Relaxed crystal structures

TlBiTe2 (R-3m), relaxed in HSEsol:
{"group": "R-3m", "cell": {"a": 4.487, "c": 23.32}, "sites": [["Tl", "3a", 0, 0, 0], ["Bi", "3b", 0, 0, 0.5], ["Te", "6c", 0, 0, 0.2414]]}

CsBiTe2 (R-3m), relaxed in HSEsol:
{"group": "R-3m", "cell": {"a": 4.536, "c": 26.476}, "sites": [["Cs", "3a", 0, 0, 0], ["Bi", "3b", 0, 0, 0.5], ["Te", "6c", 0, 0, 0.2317]]}

TlAcTe2 (R-3m), relaxed in HSEsol:
{"group": "R-3m", "cell": {"a": 4.75, "c": 23.977}, "sites": [["Tl", "3a", 0, 0, 0], ["Ac", "3b", 0, 0, 0.5], ["Te", "6c", 0, 0, 0.2439]]}

RaBaTe2 (R-3m), relaxed in HSEsol:
{"group": "R-3m", "cell": {"a": 4.992, "c": 24.475}, "sites": [["Ra", "3a", 0, 0, 0], ["Ba", "3b", 0, 0, 0.5], ["Te", "6c", 0, 0, 0.2475]]}

RaBaTe2 (P4/mmm), relaxed in HSEsol:
{"group": "P4/mmm", "cell": {"a": 4.221, "c": 8.439}, "sites": [["Ba", "1a", 0, 0, 0], ["Ra", "1b", 0, 0, 0.5], ["Te", "2h", 0.5, 0.5, 0.2448]]}

CaThTe2 (P63/mmc), relaxed in HSEsol:
{"group": "P6_3/mmc", "cell": {"a": 4.237, "c": 15.631}, "sites": [["Ca", "2a", 0, 0, 0], ["Th", "2d", "1/3", "2/3", 0.75], ["Te", "4f", "1/3", "2/3", 0.1205]]}

SrThTe2 (P63/mmc), relaxed in HSEsol:
{"group": "P6_3/mmc", "cell": {"a": 4.323, "c": 16.008}, "sites": [["Sr", "2a", 0, 0, 0], ["Th", "2d", "1/3", "2/3", 0.75], ["Te", "4f", "1/3", "2/3", 0.1272]]}

CaThTe2 (R3m), relaxed in HSEsol:
{"group": "R3m", "cell": {"a": 4.226, "c": 23.697}, "sites": [["Th", "3a", 0, 0, 0], ["Ca", "3a", 0, 0, 0.17], ["Te", "3a", 0, 0, 0.5815], ["Te", "3a", 0, 0, 0.7533]]}

CsBaTe2 (C2/m), relaxed in HSEsol:
{"group": "C2/m", "cell": {"a": 17.73, "b": 4.927, "c": 8.984, "beta": 98.81}, "sites": [["Cs", "4i", 0.1368, 0, 0.54], ["Ba", "4i", 0.6383, 0, 0.0447], ["Te", "4i", -0.0081, 0, 0.1488], ["Te", "4i", 0.2492, 0, 0.226]]}

ThTe2Se (P21/m), relaxed in HSEsol:
{"group": "P2_1/m", "cell": {"a": 5.936, "b": 4.291, "c": 10.225, "beta": 97.61}, "sites": [["Th", "2e", 0.2802, 0.25, 0.6428], ["Se", "2e", 0.7656, 0.25, 0.5558], ["Te", "2e", 0.432, 0.25, 0.1824], ["Te", "2e", 0.8818, 0.25, 0.1563]]}

ThTe2Se (Cmcm), relaxed in HSEsol:
{"group": "Cmcm", "cell": {"a": 4.392, "b": 24.247, "c": 4.246}, "sites": [["Th", "4c", 0, 0.1735, 0.25], ["Se", "4c", 0, 0.296, 0.25], ["Te", "4c", 0, 0.9256, 0.25], ["Te", "4c", 0, 0.5753, 0.25]]}

ThTe2Se (P21/m), relaxed in HSEsol:
{"group": "P2_1/m", "cell": {"a": 5.99, "b": 4.343, "c": 10.269, "beta": 97.93}, "sites": [["Th", "2e", 0.2944, 0.25, 0.6664], ["Te", "2e", 0.7685, 0.25, 0.5626], ["Se", "2e", 0.4552, 0.25, 0.1859], ["Te", "2e", 0.866, 0.25, 0.1404]]}
